Relaxed structures: P63/mmc MoS2(0001) on R-3 ZnGeO3(0001)

7 cells of MoS2(0001) on 3 of ZnGeO3(0001), with [1-540] along [10-10]; the film is strained by +2.4% and +2.4% in the plane and −0.7% along its normal. The learned potential PET-MAD placed the film on the substrate, for up to three pairs of terminations. DFT then relaxed up to 6 Å on each side of the interface, with the rest of the substrate held and the rest of the film rigid, and the same atoms of each slab alone.

The interface (24 Ge, 28 Mo, 72 O, 56 S and 24 Zn atoms), relaxed in r2SCAN+rVV10:
204
Lattice="0 8.6005 0 -7.4482 -4.3002 0 0 0 53.76" pbc="T T F"
Zn -4.964 -0.001 6.555
Zn -7.447 4.299 6.555
Zn -2.481 4.299 6.555
O -5.872 -1.62 6.834
O -3.107 0.025 6.832
O -5.917 1.595 6.831
O -0.952 1.595 6.831
O -3.389 2.681 6.834
O -5.59 4.325 6.832
O -0.625 4.325 6.832
O -3.434 5.895 6.831
O -0.906 6.981 6.834
Ge -2.483 -1.434 7.791
Ge -4.966 2.866 7.791
Ge -0.001 2.866 7.791
Ge -4.966 -2.868 7.949
Ge -2.483 1.432 7.949
Ge 0 5.733 7.949
O -6.582 -2.705 8.941
O -4.015 -1.551 8.943
O -6.782 -0.047 8.943
O -1.817 -0.047 8.943
O -4.099 1.595 8.941
O -6.498 2.75 8.943
O -1.532 2.75 8.943
O -4.3 4.253 8.943
O -1.616 5.896 8.941
Zn -4.965 -0.001 9.763
Zn -2.482 4.299 9.763
Zn 0.001 8.599 9.763
Zn -2.483 -1.433 10.657
Zn -4.965 2.867 10.657
Zn 0 2.867 10.657
O -5.615 -1.367 11.444
O -3.457 0.121 11.444
O -5.824 1.246 11.444
O -0.859 1.246 11.444
O -3.132 2.933 11.444
O -5.94 4.421 11.444
O -0.974 4.421 11.444
O -3.342 5.546 11.444
O -0.65 7.234 11.444
Ge -4.965 -2.867 12.353
Ge -2.483 1.433 12.353
Ge 0 5.734 12.353
Ge -4.965 0 12.65
Ge 0 0 12.65
Ge -2.483 4.3 12.65
O -6.474 -2.988 13.558
O -4.316 -1.5 13.558
O -6.589 0.187 13.558
O -1.624 0.187 13.558
O -3.991 1.313 13.558
O -6.798 2.8 13.558
O -1.833 2.8 13.558
O -4.107 4.487 13.558
O -1.509 5.613 13.558
Zn -2.483 -1.433 14.336
Zn -4.965 2.867 14.336
Zn 0 2.867 14.336
Zn -4.965 -2.867 15.263
Zn -2.483 1.433 15.263
Zn 0 5.734 15.263
O -5.94 -1.313 16.04
O -3.342 -0.187 16.04
O -5.615 1.5 16.04
O -0.65 1.5 16.04
O -3.457 2.988 16.04
O -5.824 4.113 16.04
O -0.859 4.113 16.04
O -3.132 5.8 16.04
O -0.974 7.288 16.04
Ge -4.965 0 16.949
Ge 0 0 16.949
Ge -2.483 4.3 16.949
Ge -2.483 -1.433 17.246
Ge -4.965 2.867 17.246
Ge 0 2.867 17.246
O -6.798 -2.933 18.154
O -4.107 -1.246 18.154
O -6.474 -0.121 18.154
O -1.509 -0.121 18.154
O -4.316 1.367 18.154
O -6.589 3.054 18.154
O -1.624 3.054 18.154
O -3.991 4.179 18.154
O -1.833 5.667 18.154
Zn -4.97 -2.87 18.92
Zn -7.445 1.434 18.926
Zn -2.483 1.436 18.929
Zn -2.488 4.307 19.848
Zn -4.963 -0.008 19.855
Zn -0.007 -0.001 19.862
O -5.854 -1.605 20.642
O -5.924 1.548 20.637
O -3.355 2.698 20.647
O -5.619 4.348 20.638
O -3.14 0.045 20.657
O -0.962 1.56 20.657
O -0.669 4.347 20.665
O -3.438 5.861 20.662
O -0.882 6.997 20.665
Ge -4.97 2.862 21.627
Ge -2.496 -1.428 21.659
Ge -0.004 2.863 21.65
Ge -4.981 -2.857 21.791
Ge -2.487 1.431 21.804
Ge 0 5.732 21.8
O -6.568 -2.717 22.748
O -4.337 4.284 22.727
O -4.047 -1.576 22.767
O -6.823 -0.03 22.767
O -1.861 -0.025 22.78
O -4.058 1.627 22.759
O -6.49 2.698 22.756
O -1.54 2.711 22.764
O -1.581 5.928 22.775
Zn -2.486 4.305 23.101
Zn -4.976 0.026 23.185
Zn -0.011 8.568 23.184
S -6.278 -2.143 25.739
S -3.089 -1.54 25.731
S -5.216 0.891 25.725
S -2.032 1.538 25.736
S -7.36 3.407 25.726
S -4.14 4 25.737
S -0.976 4.599 25.731
Mo -5.57 2.768 27.238
Mo -6.644 -0.313 27.265
Mo -3.438 0.3 27.267
Mo -0.257 0.937 27.271
Mo -2.385 3.374 27.277
Mo -4.507 5.84 27.272
Mo -1.326 6.451 27.256
S -6.283 -2.145 28.806
S -3.086 -1.538 28.803
S -5.222 0.928 28.781
S -2.03 1.533 28.808
S -7.342 3.378 28.778
S -4.167 3.986 28.796
S -0.967 4.612 28.797
S -6.658 -0.308 31.877
S -3.466 0.306 31.877
S -0.274 0.92 31.877
S -5.594 2.763 31.877
S -2.402 3.378 31.877
S -4.53 5.835 31.877
S -1.338 6.449 31.877
Mo -6.304 -2.151 33.413
Mo -3.112 -1.537 33.413
Mo -5.24 0.92 33.413
Mo -2.048 1.534 33.413
Mo -7.368 3.377 33.413
Mo -4.176 3.992 33.413
Mo -0.984 4.606 33.413
S -6.657 -0.309 34.949
S -3.465 0.305 34.949
S -0.273 0.92 34.949
S -5.593 2.763 34.949
S -2.401 3.377 34.949
S -4.529 5.834 34.949
S -1.337 6.449 34.949
S -6.303 -2.151 38.035
S -3.111 -1.536 38.035
S -5.239 0.921 38.035
S -2.047 1.535 38.035
S -7.367 3.378 38.035
S -4.176 3.992 38.035
S -0.983 4.607 38.035
Mo -6.657 -0.308 39.571
Mo -3.465 0.307 39.571
Mo -0.273 0.921 39.571
Mo -5.593 2.764 39.571
Mo -2.401 3.378 39.571
Mo -4.529 5.835 39.571
Mo -1.337 6.45 39.571
S -6.303 -2.151 41.108
S -3.111 -1.536 41.108
S -5.239 0.921 41.108
S -2.047 1.535 41.108
S -7.367 3.378 41.108
S -4.175 3.993 41.108
S -0.983 4.607 41.108
S -6.656 -0.304 44.146
S -3.464 0.31 44.146
S -0.272 0.924 44.146
S -5.592 2.767 44.146
S -2.4 3.382 44.146
S -4.528 5.839 44.146
S -1.336 6.453 44.146
Mo -6.303 -2.149 45.683
Mo -3.111 -1.534 45.683
Mo -5.239 0.923 45.683
Mo -2.046 1.537 45.683
Mo -7.367 3.38 45.683
Mo -4.175 3.994 45.683
Mo -0.982 4.609 45.683
S -6.657 -0.305 47.218
S -3.465 0.309 47.218
S -0.273 0.924 47.218
S -5.593 2.767 47.218
S -2.401 3.381 47.218
S -4.529 5.838 47.218
S -1.337 6.452 47.218

The strained slab of P63/mmc MoS2(0001) alone (28 Mo and 56 S atoms), relaxed in r2SCAN+rVV10:
84
Lattice="0 8.6005 0 -7.4482 -4.3002 0 0 0 34.56" pbc="T T F"
S -6.312 -2.151 6.54
S -3.12 -1.537 6.54
S -5.248 0.92 6.54
S -2.056 1.535 6.54
S -7.376 3.378 6.54
S -4.184 3.992 6.54
S -0.992 4.606 6.54
Mo -6.666 -0.308 8.07
Mo -3.474 0.307 8.07
Mo -0.282 0.921 8.07
Mo -5.602 2.764 8.07
Mo -2.41 3.378 8.07
Mo -4.538 5.835 8.07
Mo -1.346 6.45 8.07
S -6.312 -2.151 9.602
S -3.12 -1.537 9.602
S -5.248 0.92 9.602
S -2.056 1.535 9.602
S -7.376 3.378 9.602
S -4.184 3.992 9.602
S -0.992 4.606 9.602
S -6.666 -0.311 12.665
S -3.474 0.303 12.665
S -0.282 0.918 12.665
S -5.602 2.761 12.665
S -2.41 3.375 12.665
S -4.538 5.832 12.665
S -1.346 6.446 12.665
Mo -6.312 -2.154 14.201
Mo -3.12 -1.54 14.201
Mo -5.248 0.918 14.201
Mo -2.056 1.532 14.201
Mo -7.376 3.375 14.201
Mo -4.184 3.989 14.201
Mo -0.992 4.603 14.201
S -6.666 -0.312 15.738
S -3.474 0.303 15.738
S -0.282 0.917 15.738
S -5.602 2.76 15.738
S -2.41 3.374 15.738
S -4.538 5.832 15.738
S -1.346 6.446 15.738
S -6.312 -2.153 18.823
S -3.12 -1.539 18.823
S -5.248 0.918 18.823
S -2.056 1.533 18.823
S -7.376 3.376 18.823
S -4.184 3.99 18.823
S -0.992 4.604 18.823
Mo -6.666 -0.31 20.36
Mo -3.474 0.304 20.36
Mo -0.282 0.918 20.36
Mo -5.602 2.761 20.36
Mo -2.41 3.376 20.36
Mo -4.538 5.833 20.36
Mo -1.346 6.447 20.36
S -6.311 -2.153 21.896
S -3.119 -1.539 21.896
S -5.247 0.918 21.896
S -2.055 1.533 21.896
S -7.375 3.376 21.896
S -4.183 3.99 21.896
S -0.991 4.604 21.896
S -6.665 -0.307 24.934
S -3.473 0.308 24.934
S -0.281 0.922 24.934
S -5.601 2.765 24.934
S -2.409 3.379 24.934
S -4.537 5.836 24.934
S -1.345 6.451 24.934
Mo -6.311 -2.151 26.471
Mo -3.119 -1.537 26.471
Mo -5.247 0.92 26.471
Mo -2.055 1.535 26.471
Mo -7.375 3.378 26.471
Mo -4.183 3.992 26.471
Mo -0.991 4.606 26.471
S -6.665 -0.308 28.007
S -3.474 0.307 28.007
S -0.281 0.921 28.007
S -5.601 2.764 28.007
S -2.409 3.378 28.007
S -4.537 5.835 28.007
S -1.345 6.45 28.007
